Relaxed point defects in NaAlGeSe4 (I222)

Each is one defect in a periodic cell, named by the atoms that it adds and removes. Nearby atoms may have rearranged, and its site needn't be the most stable one. Unless it was free, the lattice is the bulk crystal's, which may come from another functional.

Na in place of one Ge atom (Al8Ge7Na9Se32, charge -3), relaxed in r2SCAN+rVV10:
56
Lattice="0 0 -12.2862 -7.9254 7.5729 -6.1431 7.9254 7.5729 -6.1431" pbc="T T T"
Se -1.261 10.049 -19.933
Se 1.262 12.67 -19.937
Ge 0.001 11.36 -18.431
Al -4.012 7.623 -18.215
Se 2.714 6.327 -17.139
Se 5.255 8.921 -17.05
Se 1.259 10.049 -16.924
Se -1.257 12.676 -16.929
Se -5.196 6.215 -16.677
Se -2.705 8.893 -16.665
Ge 3.948 7.59 -15.57
Al -0.002 11.36 -15.351
Al -0.005 3.808 -15.27
Na 3.634 3.865 -15.306
Ge -3.98 7.562 -15.148
Se -1.381 2.359 -14.075
Se 1.38 5.287 -14.124
Se 5.221 6.258 -14.051
Se 2.734 8.938 -14.041
Se -1.263 10.045 -13.787
Se 1.261 12.673 -13.791
Se -2.674 6.228 -13.668
Se -5.213 8.825 -13.577
Al 3.914 7.53 -12.501
Na -0.007 0.364 -12.29
Na 0.074 3.793 -12.285
Na -0.019 7.221 -12.268
Ge -0.001 11.361 -12.288
Al -3.907 7.516 -12.071
Se 5.221 8.828 -10.985
Se 2.672 6.238 -10.908
Se 1.258 10.046 -10.784
Se -1.258 12.681 -10.789
Se -1.384 5.221 -10.494
Se -5.221 6.256 -10.517
Se -2.716 8.923 -10.542
Se 1.384 2.297 -10.447
Ge 3.98 7.563 -9.423
Na 3.636 3.714 -9.258
Al -0.006 3.772 -9.301
Na -3.641 3.864 -9.268
Al -0.002 11.362 -9.224
Ge -3.947 7.589 -9.009
Se 5.21 6.228 -7.891
Se 2.708 8.897 -7.913
Se 1.261 5.104 -7.652
Se -1.262 2.466 -7.624
Se -5.253 8.915 -7.522
Se -2.708 6.324 -7.446
Al 4.021 7.635 -6.359
Na 0.013 0.092 -6.137
Ge 0.005 3.791 -6.143
Na 0.008 7.489 -6.149
Se -1.263 5.114 -4.661
Se 1.262 2.478 -4.634
Na -3.638 3.713 -3.015

Na in place of one Ge atom (Al8Ge7Na9Se32, charge -2, atomic moments summing to 0.6 μB), relaxed in r2SCAN+rVV10:
56
Lattice="0 0 -12.2862 -7.9254 7.5729 -6.1431 7.9254 7.5729 -6.1431" pbc="T T T"
Se -1.306 10.044 -19.922
Se 1.222 12.665 -19.94
Ge -0.047 11.365 -18.428
Al -4.011 7.556 -18.249
Se 2.685 6.355 -17.184
Se 5.234 8.903 -16.989
Se 1.22 10.059 -16.919
Se -1.307 12.683 -16.93
Se -5.18 6.15 -16.698
Se -2.737 8.87 -16.703
Ge 3.886 7.578 -15.544
Na 3.672 3.903 -15.429
Al -0.046 11.37 -15.351
Na -3.67 3.751 -15.283
Al -0.018 4.038 -15.221
Ge -4.034 7.572 -15.172
Se 1.44 5.539 -14.247
Se 5.182 6.278 -14.014
Se 2.739 8.998 -14.016
Se -1.328 10.054 -13.798
Se 1.201 12.677 -13.776
Se -2.692 6.251 -13.719
Se -1.27 2.812 -13.62
Se -5.237 8.799 -13.536
Na -0.061 7.326 -12.484
Al 3.912 7.592 -12.466
Na 1.166 3.793 -12.286
Ge -0.069 11.362 -12.283
Na -0.064 0.257 -12.104
Al -3.91 7.478 -12.082
Se -1.27 4.77 -10.948
Se 2.636 6.306 -10.879
Se 5.218 8.869 -10.905
Se 1.199 10.044 -10.791
Se -1.327 12.677 -10.773
Se -2.66 8.83 -10.553
Se -5.212 6.19 -10.539
Se 1.438 2.035 -10.334
Al -0.016 3.536 -9.353
Ge 3.955 7.596 -9.374
Na -3.673 3.829 -9.293
Na 3.671 3.672 -9.162
Al -0.048 11.356 -9.22
Ge -3.973 7.559 -9.05
Se 5.269 6.327 -7.871
Se 2.718 8.971 -7.887
Se 1.141 5.052 -7.763
Se -1.32 2.425 -7.604
Se -2.708 6.278 -7.527
Se -5.292 8.847 -7.543
Al 4.018 7.681 -6.343
Na 0.011 0.03 -6.16
Ge -0.056 3.788 -6.145
Na 0.005 7.546 -6.127
Se -1.32 5.151 -4.684
Se 1.139 2.522 -4.525

Al in place of one Se atom (Al9Ge8Na8Se31, charge +1), relaxed in r2SCAN+rVV10:
56
Lattice="0 0 -12.2862 -7.9254 7.5729 -6.1431 7.9254 7.5729 -6.1431" pbc="T T T"
Na 4.01 11.199 -21.361
Se 1.32 12.576 -19.976
Se -1.279 10.006 -19.897
Al -4.306 7.838 -18.468
Al 4.141 7.655 -18.431
Ge 0.04 11.32 -18.417
Se 2.831 6.248 -16.958
Se -6.026 7.125 -16.856
Se -3.616 9.577 -16.859
Se 1.212 9.932 -16.904
Se -1.195 12.676 -16.932
Se 5.332 8.924 -16.803
Ge 4.041 7.542 -15.382
Al -0.027 11.285 -15.355
Al -0.041 3.945 -15.343
Ge -4.334 7.881 -15.261
Na 4.016 11.215 -15.208
Na 3.886 3.861 -15.029
Se -2.886 6.388 -14.181
Se -1.31 2.549 -13.899
Se 5.287 6.204 -13.857
Se 2.697 8.767 -13.863
Se 1.325 5.125 -13.823
Se -1.258 9.981 -13.75
Se 1.298 12.602 -13.837
Se -5.385 8.913 -13.444
Na 7.796 7.512 -12.934
Ge 0.324 3.452 -12.365
Al 3.963 7.464 -12.293
Ge 0.03 11.34 -12.281
Al -3.924 7.407 -12.244
Na 0.191 7.398 -11.98
Se -0.99 4.786 -10.83
Se 5.249 8.783 -10.753
Se 1.364 10.088 -10.771
Se -1.324 12.557 -10.777
Se -5.055 6.023 -10.661
Se 2.73 6.13 -10.726
Se -2.52 8.658 -10.748
Al 1.715 2.138 -10.635
Ge -3.863 7.464 -9.202
Ge 3.976 7.461 -9.237
Al -0.028 11.277 -9.218
Al 0.237 3.626 -9.143
Na 7.841 7.619 -8.96
Se -5.353 8.906 -8.014
Se 5.386 6.311 -7.708
Se 2.75 8.822 -7.722
Se -1.311 2.552 -7.599
Se 1.334 5.1 -7.576
Se -2.815 6.39 -7.353
Na 4.073 3.895 -6.61
Na 0.196 7.563 -6.302
Ge -0.052 3.866 -6.107
Se 1.218 2.563 -4.588
Se -1.291 5.241 -4.639

Al in place of one Se atom (Al9Ge8Na8Se31, charge +3), relaxed in r2SCAN+rVV10:
56
Lattice="0 0 -12.2862 -7.9254 7.5729 -6.1431 7.9254 7.5729 -6.1431" pbc="T T T"
Na -3.73 11.444 -21.03
Se 1.303 12.598 -19.99
Se -1.214 9.943 -19.943
Ge 0.011 11.334 -18.44
Al 4.124 7.646 -18.333
Na 0.378 7.562 -18.214
Se -5.753 6.864 -17.065
Se -3.27 9.307 -17.095
Se -1.31 12.627 -16.97
Se 1.217 10.005 -16.887
Se 2.857 6.216 -16.816
Al -5.867 9.428 -16.775
Se 5.288 8.975 -16.729
Ge -4.072 7.673 -15.504
Al -0.106 11.314 -15.374
Ge 4.055 7.571 -15.282
Na 3.588 11.149 -15.333
Al 0.117 3.789 -15.196
Se -5.45 9.119 -14.161
Se -2.853 6.311 -14.098
Se 1.249 12.646 -13.891
Se 5.362 6.311 -13.757
Se 2.67 8.747 -13.769
Se -1.25 9.983 -13.744
Se -1.03 2.373 -13.622
Se 1.545 4.876 -13.602
Na 7.848 7.607 -12.98
Na -3.794 11.453 -12.608
Al -4.112 7.549 -12.488
Ge 0.044 11.365 -12.29
Al 3.991 7.508 -12.181
Na 0.32 7.514 -12.128
Ge 0.418 3.435 -12.046
Se -1.127 4.984 -11.005
Se -5.387 6.28 -10.955
Se -2.722 8.824 -11.031
Se 1.402 10.115 -10.802
Se -1.28 12.601 -10.773
Se 2.724 6.155 -10.652
Se 5.27 8.798 -10.599
Ge -4.012 7.554 -9.515
Al 0.005 11.277 -9.245
Ge 3.948 7.456 -9.126
Na 3.99 11.101 -9.064
Na 7.772 7.501 -9.008
Al -0.766 4.652 -8.743
Se -5.266 8.897 -8.04
Se -2.842 6.201 -7.89
Se -1.474 2.714 -7.578
Se 5.341 6.281 -7.615
Se 2.734 8.824 -7.617
Se 1.152 5.23 -7.531
Al -4.096 7.65 -6.42
Ge -0.1 3.855 -6.008
Se 1.242 2.495 -4.65
Se -1.237 5.158 -4.405

Al in place of one Se atom (Al9Ge8Na8Se31, charge -1), loosely relaxed in r2SCAN+rVV10:
56
Lattice="0 0 -12.2862 -7.9254 7.5729 -6.1431 7.9254 7.5729 -6.1431" pbc="T T T"
Na 3.96 11.294 -21.384
Se -1.359 10.071 -20.041
Se 1.264 12.601 -20.014
Se -5.679 9.057 -19.061
Ge -0.038 11.32 -18.517
Al -4.033 7.535 -18.257
Se 5.256 8.917 -16.956
Se 1.207 9.948 -17.042
Se -1.267 12.635 -16.982
Se 2.7 6.308 -16.892
Se -5.143 6.077 -16.71
Se -2.835 8.956 -16.691
Al 0.042 11.321 -15.464
Ge 4.009 7.608 -15.414
Al -0.09 3.826 -15.348
Ge -3.961 7.474 -15.23
Na -3.934 11.202 -14.438
Se -1.488 2.578 -13.876
Se 1.138 5.181 -13.853
Se 5.264 6.236 -13.945
Se 2.766 8.91 -13.889
Se -1.197 10.018 -13.875
Se 1.331 12.629 -13.907
Se -2.612 6.21 -13.79
Se -5.302 8.711 -13.727
Al 3.975 7.497 -12.376
Ge 0.046 11.354 -12.366
Ge -0.08 3.738 -12.265
Al -3.876 7.474 -12.187
Na -0.099 7.543 -12.226
Na -7.702 7.43 -12.13
Al 1.73 2.583 -10.909
Se -2.573 8.896 -10.854
Se -1.219 12.705 -10.895
Se 2.716 6.152 -10.819
Se 5.233 8.795 -10.806
Se 1.282 10.04 -10.829
Se -1.225 5.155 -10.671
Se -5.17 6.172 -10.718
Ge 3.95 7.495 -9.308
Al -0.034 11.35 -9.303
Al 0.231 3.919 -9.211
Na -3.714 4.025 -9.167
Ge -4.214 7.941 -9.201
Se -1.057 2.444 -7.753
Se 2.652 8.802 -7.814
Se 5.218 6.241 -7.731
Se -2.786 6.505 -7.654
Se 1.354 5.181 -7.506
Na 7.709 7.518 -6.81
Na -0.247 7.557 -6.262
Al 3.945 7.599 -6.187
Ge 0.057 3.742 -6.124
Se -1.33 5.028 -4.724
Se 1.278 2.46 -4.53
Na 3.87 3.766 -3.145

Al in place of one Se atom (Al9Ge8Na8Se31, charge -3), loosely relaxed in r2SCAN+rVV10:
56
Lattice="0 0 -12.2862 -7.9254 7.5729 -6.1431 7.9254 7.5729 -6.1431" pbc="T T T"
Se 1.272 12.639 -19.943
Se 2.764 9.233 -19.764
Se -1.288 10.049 -19.844
Se -5.719 9.052 -19.017
Al 4.016 7.76 -18.453
Ge 0.075 11.345 -18.369
Al -4.024 7.575 -18.271
Na 0.029 15.116 -18.271
Se 2.739 6.36 -16.942
Se -1.129 12.709 -16.867
Se 5.307 8.954 -16.803
Se 1.295 10.005 -16.833
Se -5.157 6.111 -16.72
Se -2.662 8.852 -16.718
Ge 4.012 7.565 -15.358
Ge -3.95 7.508 -15.261
Al 0.098 11.386 -15.321
Na -3.898 11.382 -14.627
Se 0.959 5.411 -14.158
Se 5.355 6.148 -14.035
Se -1.48 2.63 -13.842
Se -2.675 6.198 -13.798
Se -5.269 8.797 -13.778
Se -1.211 10.063 -13.812
Se 2.742 8.653 -13.704
Se 1.378 12.622 -13.715
Ge -0.027 3.988 -12.43
Na -0.195 7.556 -12.37
Al 3.986 7.058 -12.292
Al -3.912 7.503 -12.22
Ge 0.046 11.313 -12.242
Al 1.876 3.086 -11.197
Se 3.173 5.097 -11.102
Se -2.583 8.9 -10.875
Se -5.189 6.178 -10.759
Se 5.071 8.523 -10.786
Se -1.211 12.63 -10.753
Se -1.197 5.207 -10.696
Se 1.271 9.956 -10.716
Na 4.026 11.15 -9.367
Al 0.27 3.78 -9.319
Na -3.643 4.029 -9.282
Ge 3.404 7.444 -9.179
Ge -4.263 7.961 -9.243
Al -0.003 11.292 -9.162
Se -1.147 2.426 -7.798
Se 5.182 6.374 -7.675
Se -2.826 6.538 -7.707
Se 1.286 5.153 -7.569
Na 7.624 7.559 -6.581
Na 0.049 7.635 -6.308
Ge -0.05 3.753 -6.21
Se -1.498 4.993 -4.832
Se 1.172 2.48 -4.588
Na 3.798 3.77 -3.283
Al -0.226 3.844 -3.16

Al in place of one Se atom (Al9Ge8Na8Se31, charge +2, atomic moments summing to 0.4 μB), relaxed in r2SCAN+rVV10:
56
Lattice="0 0 -12.2862 -7.9254 7.5729 -6.1431 7.9254 7.5729 -6.1431" pbc="T T T"
Na -3.888 11.409 -21.146
Se 1.333 12.577 -19.959
Se -1.261 9.998 -19.905
Na -0.099 15.047 -18.965
Al -4.328 7.851 -18.491
Al 4.126 7.624 -18.414
Ge 0.046 11.312 -18.412
Se 2.845 6.217 -16.914
Se -6.075 7.165 -16.868
Se -3.659 9.621 -16.874
Se 1.208 9.915 -16.899
Se -1.21 12.652 -16.929
Se 5.313 8.928 -16.81
Al 0.011 3.876 -15.35
Ge 4.058 7.538 -15.363
Al -0.029 11.269 -15.352
Ge -4.348 7.893 -15.283
Na 3.877 11.188 -15.243
Se -2.892 6.404 -14.218
Se -1.263 2.51 -13.849
Se 1.368 5.064 -13.792
Se 5.325 6.228 -13.835
Se 2.706 8.754 -13.846
Se 1.303 12.604 -13.849
Se -1.227 9.961 -13.724
Se -5.396 8.939 -13.487
Na -3.768 11.413 -12.689
Ge 0.227 3.56 -12.316
Al -3.936 7.425 -12.271
Al 3.988 7.471 -12.273
Ge 0.052 11.352 -12.274
Na 0.248 7.528 -11.993
Se -1.091 4.932 -10.868
Se -2.543 8.675 -10.758
Se 1.405 10.122 -10.763
Se -1.305 12.569 -10.773
Al 1.726 2.13 -10.737
Se -5.081 6.054 -10.682
Se 2.727 6.134 -10.729
Se 5.261 8.777 -10.709
Al 0.076 3.809 -9.163
Ge 3.969 7.442 -9.215
Ge -3.881 7.473 -9.211
Al -0.009 11.288 -9.212
Na 3.963 11.178 -9.068
Na 7.848 7.521 -8.952
Se -5.365 8.931 -8.032
Se -1.295 2.531 -7.681
Se 5.371 6.283 -7.692
Se 2.736 8.795 -7.703
Se 1.357 5.067 -7.614
Se -2.839 6.396 -7.349
Na 0.199 7.568 -6.31
Ge -0.027 3.807 -6.132
Se 1.228 2.495 -4.617
Se -1.245 5.174 -4.647

Al in place of one Na atom (Al9Ge8Na7Se32, charge +2), relaxed in r2SCAN+rVV10:
56
Lattice="0 0 -12.2862 -7.9254 7.5729 -6.1431 7.9254 7.5729 -6.1431" pbc="T T T"
Al 0.075 11.564 -21.537
Na -3.959 11.247 -21.393
Se -1.202 10.233 -20.008
Se 1.348 12.841 -20.003
Ge 0.041 11.557 -18.479
Se 5.245 8.652 -17.092
Se -1.336 12.905 -17.066
Se -2.508 8.817 -16.912
Se -5.107 6.264 -16.794
Se 2.419 6.311 -16.784
Se 1.293 10.378 -16.846
Na -4.008 11.245 -15.947
Ge 3.902 7.514 -15.386
Al -0.116 11.708 -15.423
Ge -3.768 7.551 -15.33
Se 5.142 6.234 -13.859
Se 2.771 9.009 -13.946
Se -1.237 10.206 -13.929
Se -2.503 6.238 -13.805
Se -4.967 8.934 -13.829
Se 1.281 4.758 -13.681
Se 0.763 13.323 -13.674
Se -1.068 1.944 -13.636
Na -7.722 7.626 -12.44
Ge -0.13 11.499 -12.353
Na -0.044 7.476 -12.257
Al -3.782 7.566 -12.258
Al 3.934 7.643 -12.332
Ge 0.119 3.433 -12.112
Se 1.263 10.299 -10.91
Se -1.231 4.82 -10.763
Se 2.561 6.342 -10.805
Se -1.423 12.825 -10.845
Se -5.055 6.251 -10.709
Se -2.471 8.839 -10.688
Se 5.141 8.918 -10.68
Se 1.331 2.207 -10.54
Na -3.757 3.814 -9.355
Ge 3.748 7.677 -9.275
Ge -3.786 7.543 -9.188
Al 0.041 3.638 -9.094
Se 4.851 6.141 -7.696
Se -2.608 6.164 -7.659
Se -5.081 8.844 -7.706
Se 2.486 8.948 -7.739
Se -1.26 2.351 -7.543
Se 1.23 5.025 -7.55
Al 6.76 7.133 -6.485
Na -0.17 7.525 -6.154
Al 3.558 7.542 -6.159
Al -3.878 7.516 -6.126
Ge 0.033 3.649 -6.041
Se 1.405 2.289 -4.639
Se -1.21 4.825 -4.409
Na -3.931 3.885 -3.177
Al 0.137 3.421 -3.004

Al in place of one Na atom (Al9Ge8Na7Se32, charge +1, atomic moments summing to 0.5 μB), relaxed in r2SCAN+rVV10:
56
Lattice="0 0 -12.2862 -7.9254 7.5729 -6.1431 7.9254 7.5729 -6.1431" pbc="T T T"
Al 0.02 11.481 -21.512
Se -1.232 10.144 -19.961
Se 1.311 12.76 -19.968
Al 3.721 7.584 -18.386
Ge 0.026 11.462 -18.445
Se -1.308 12.798 -16.996
Se 5.238 8.748 -16.929
Se -2.571 8.806 -16.924
Se 1.278 10.225 -16.856
Se -5.168 6.256 -16.81
Se 2.513 6.295 -16.805
Na -4.01 11.246 -15.882
Ge -3.831 7.543 -15.35
Al -0.064 11.558 -15.376
Ge 3.891 7.538 -15.333
Se 2.689 8.942 -13.853
Se -2.557 6.232 -13.832
Se 5.14 6.229 -13.822
Se -5.045 8.911 -13.847
Se -1.266 10.158 -13.848
Se -1.196 2.193 -13.744
Se 1.286 4.883 -13.727
Se 0.957 13.089 -13.743
Na -7.754 7.596 -12.393
Na -0.022 7.537 -12.333
Al -3.829 7.561 -12.282
Al 3.927 7.606 -12.279
Ge -0.094 11.477 -12.31
Ge 0.065 3.546 -12.204
Se -1.231 4.913 -10.777
Se 1.255 10.219 -10.849
Se -1.386 12.761 -10.778
Se 1.281 2.257 -10.663
Se -5.121 6.253 -10.742
Se 2.615 6.32 -10.702
Se -2.543 8.832 -10.699
Se 5.185 8.91 -10.694
Na -3.828 3.79 -9.418
Al 0.04 3.661 -9.161
Ge -3.853 7.533 -9.205
Ge 3.866 7.658 -9.213
Na -3.987 11.275 -9.161
Se -2.664 6.16 -7.68
Se -5.146 8.836 -7.722
Se 2.583 8.935 -7.695
Se -1.245 2.37 -7.594
Se 1.275 5.023 -7.62
Se 5.055 6.235 -7.631
Al 7.089 7.288 -6.428
Na -0.125 7.516 -6.217
Ge 0.034 3.692 -6.103
Al -3.935 7.508 -6.143
Se 1.348 2.364 -4.629
Se -1.23 4.944 -4.542
Na -3.953 3.855 -3.185
Al 0.067 3.592 -3.043

Ge in place of one Se atom (Al8Ge9Na8Se31, charge -2), relaxed in r2SCAN+rVV10:
56
Lattice="0 0 -12.2862 -7.9254 7.5729 -6.1431 7.9254 7.5729 -6.1431" pbc="T T T"
Na 3.989 11.316 -21.441
Se -1.31 10.101 -20.013
Se 1.261 12.678 -20.015
Se -5.401 9.345 -18.949
Ge -0.012 11.383 -18.503
Al -3.961 7.605 -18.259
Se 1.271 10.064 -17.015
Se -1.268 12.686 -16.97
Se 2.626 6.283 -16.895
Se 5.144 8.908 -16.908
Se -5.074 6.123 -16.72
Se -2.474 8.728 -16.693
Na -3.954 11.184 -15.585
Ge 3.896 7.593 -15.396
Al 0.045 11.379 -15.433
Al -0.077 3.797 -15.334
Na 3.793 3.734 -15.23
Ge -3.838 7.465 -15.227
Se -1.517 2.529 -13.932
Se 5.184 6.239 -13.928
Se 2.666 8.888 -13.852
Se -1.221 10.088 -13.871
Se 1.334 12.681 -13.876
Se -5.116 8.865 -13.814
Se 1.134 5.037 -13.723
Se -2.633 6.169 -13.686
Ge 0.024 11.399 -12.353
Al 3.926 7.515 -12.347
Na -7.671 7.579 -12.262
Ge -0.126 3.564 -12.195
Na -0.138 7.498 -12.218
Al -3.862 7.585 -12.173
Se -1.211 12.762 -10.871
Ge 0.994 1.867 -10.776
Se 2.692 6.184 -10.759
Se 5.215 8.823 -10.813
Se -2.52 8.931 -10.804
Se 1.276 10.083 -10.821
Se -1.234 5.09 -10.685
Se -5.24 6.335 -10.721
Al 0.321 3.832 -9.29
Na -3.747 4.079 -9.286
Ge 3.955 7.535 -9.274
Al -0.028 11.401 -9.296
Ge -4.201 8.024 -9.142
Se 2.649 8.841 -7.785
Se -1.064 2.452 -7.714
Se 5.196 6.242 -7.719
Se -2.809 6.492 -7.689
Se 1.377 5.158 -7.558
Na 7.824 7.608 -6.795
Na -0.189 7.505 -6.295
Al 3.908 7.573 -6.173
Ge 0.082 3.764 -6.143
Se -1.275 5.052 -4.705
Se 1.304 2.483 -4.542

Ge in place of one Se atom (Al8Ge9Na8Se31, charge -1, atomic moments summing to 0.4 μB), loosely relaxed in r2SCAN+rVV10:
56
Lattice="0 0 -12.2862 -7.9254 7.5729 -6.1431 7.9254 7.5729 -6.1431" pbc="T T T"
Se 1.265 12.652 -19.954
Se -1.3 10.058 -19.935
Ge -0.005 11.354 -18.436
Al -4.032 7.581 -18.329
Se 2.689 6.305 -16.929
Se 5.267 8.887 -16.921
Se 1.264 10.03 -16.939
Se -1.259 12.667 -16.92
Se -5.163 6.151 -16.773
Se -2.709 8.871 -16.792
Al -0.046 3.841 -15.36
Ge 3.977 7.588 -15.413
Al 0.007 11.339 -15.369
Na -3.875 3.774 -15.289
Na 3.765 3.828 -15.297
Ge -3.959 7.536 -15.279
Se -1.372 2.554 -13.871
Se 1.245 5.133 -13.851
Se 5.231 6.246 -13.906
Se 2.729 8.906 -13.894
Se -5.266 8.843 -13.788
Se -1.277 10.041 -13.804
Se 1.289 12.625 -13.803
Se -2.678 6.275 -13.741
Ge 0.085 3.668 -12.254
Na -0.024 7.482 -12.278
Al 3.96 7.547 -12.346
Ge -0.008 11.344 -12.287
Al -3.974 7.58 -12.205
Ge 1.425 2.231 -10.785
Se -1.241 5.103 -10.81
Se 2.718 6.232 -10.762
Se 5.249 8.865 -10.814
Se 1.234 10.012 -10.772
Se -1.258 12.683 -10.797
Se -5.253 6.269 -10.662
Se -2.755 8.95 -10.67
Al 0.141 3.793 -9.3
Na -3.721 3.861 -9.258
Ge 3.988 7.574 -9.283
Al -0.025 11.353 -9.225
Ge -4.03 7.638 -9.141
Na 3.899 3.762 -8.973
Se 2.717 8.892 -7.774
Se -1.222 2.515 -7.683
Se 5.248 6.272 -7.739
Se 1.269 5.183 -7.634
Se -2.726 6.337 -7.632
Se -5.34 8.886 -7.562
Na 7.848 7.601 -6.54
Na 0.001 0.024 -6.151
Ge -0.002 3.834 -6.165
Na -0.074 7.574 -6.173
Al 3.974 7.602 -6.19
Se -1.293 5.137 -4.667
Se 1.243 2.517 -4.627

Ge in place of one Na atom (Al8Ge9Na7Se32, charge +1), relaxed in r2SCAN+rVV10:
56
Lattice="0 0 -12.2862 -7.9254 7.5729 -6.1431 7.9254 7.5729 -6.1431" pbc="T T T"
Al 0.024 11.403 -21.533
Na -4.066 11.256 -21.327
Se -1.255 10.087 -19.987
Se 1.286 12.702 -19.985
Ge 0.009 11.396 -18.467
Na -0.141 7.571 -18.416
Al 3.83 7.588 -18.4
Se -1.292 12.71 -16.979
Se -2.697 8.835 -16.927
Se 5.32 8.761 -16.918
Se 1.268 10.103 -16.923
Se -5.245 6.225 -16.824
Se 2.631 6.274 -16.833
Na -4.044 11.247 -15.667
Na -3.917 3.86 -15.397
Ge -3.936 7.546 -15.36
Al -0.042 11.418 -15.403
Ge 3.986 7.51 -15.34
Se -5.171 8.89 -13.852
Se 2.771 8.917 -13.879
Se -1.275 10.045 -13.866
Se -1.266 2.392 -13.766
Se 5.232 6.213 -13.821
Se -2.641 6.261 -13.84
Se 1.099 12.838 -13.792
Se 1.291 5 -13.734
Na -0.058 7.534 -12.311
Na -7.816 7.581 -12.325
Al -3.926 7.565 -12.285
Al 4.004 7.595 -12.288
Ge -0.051 11.346 -12.347
Ge 0.026 3.677 -12.228
Se -1.244 5.029 -10.761
Se -5.194 6.219 -10.752
Se 1.252 10.094 -10.838
Se -1.371 12.651 -10.838
Se 1.248 2.356 -10.705
Se 2.732 6.315 -10.683
Se -2.677 8.866 -10.702
Se 5.278 8.923 -10.735
Na -3.82 3.816 -9.324
Al 0.029 3.746 -9.172
Ge -3.956 7.529 -9.215
Ge 3.994 7.671 -9.223
Se -2.713 6.211 -7.685
Se -5.293 8.785 -7.723
Se 2.699 8.941 -7.709
Se -1.242 2.452 -7.6
Se 1.282 5.095 -7.633
Se 5.206 6.267 -7.63
Ge 7.277 7.298 -6.271
Ge 0.038 3.772 -6.107
Al -4.025 7.507 -6.148
Se 1.32 2.448 -4.612
Se -1.233 5.056 -4.574
Al 0.038 3.714 -3.043

Ge in place of one Al atom (Al7Ge9Na8Se32, charge -1), relaxed in r2SCAN+rVV10:
56
Lattice="0 0 -12.2862 -7.9254 7.5729 -6.1431 7.9254 7.5729 -6.1431" pbc="T T T"
Se -1.287 10.05 -19.951
Se 1.29 12.654 -19.988
Na -7.844 7.57 -18.413
Ge -3.969 7.597 -18.433
Ge 0.001 11.369 -18.449
Se 2.688 6.264 -16.867
Se 5.231 8.879 -16.878
Se 1.252 10.035 -16.922
Se -1.274 12.686 -16.933
Se -5.315 6.191 -16.662
Se -2.595 8.97 -16.658
Ge 3.963 7.573 -15.36
Al -0.011 11.367 -15.374
Na -3.956 3.801 -15.326
Al -0.001 3.797 -15.348
Ge -3.961 7.58 -15.325
Na -3.975 11.343 -15.321
Se -1.258 2.469 -13.788
Se 1.271 5.114 -13.797
Se -2.685 6.254 -13.816
Se 5.231 6.261 -13.845
Se -5.243 8.892 -13.815
Se 2.695 8.884 -13.849
Se -1.287 10.056 -13.827
Se 1.276 12.66 -13.814
Ge -0.001 3.8 -12.276
Na -7.873 7.573 -12.29
Al -3.966 7.567 -12.291
Na -0.054 7.571 -12.29
Al 3.962 7.571 -12.289
Ge -0.002 11.342 -12.302
Se 1.278 2.484 -10.764
Se -1.285 5.088 -10.756
Se -5.241 6.244 -10.766
Se -2.678 8.875 -10.767
Se 1.272 10.028 -10.78
Se -1.261 12.672 -10.786
Se 2.696 6.259 -10.727
Se 5.233 8.88 -10.733
Ge -3.968 7.563 -9.256
Na -3.951 11.335 -9.26
Na -3.978 3.8 -9.248
Al -0.011 3.779 -9.205
Ge 3.963 7.571 -9.217
Al -0.002 11.342 -9.231
Se -2.624 6.175 -7.894
Se -5.338 8.962 -7.945
Se -1.278 2.46 -7.651
Se 1.253 5.108 -7.659
Se 5.232 6.264 -7.699
Se 2.687 8.878 -7.708
Ge 0.003 3.771 -6.132
Na -0.103 7.565 -6.143
Al 3.955 7.571 -6.145
Se 1.29 2.484 -4.591
Se -1.287 5.087 -4.626
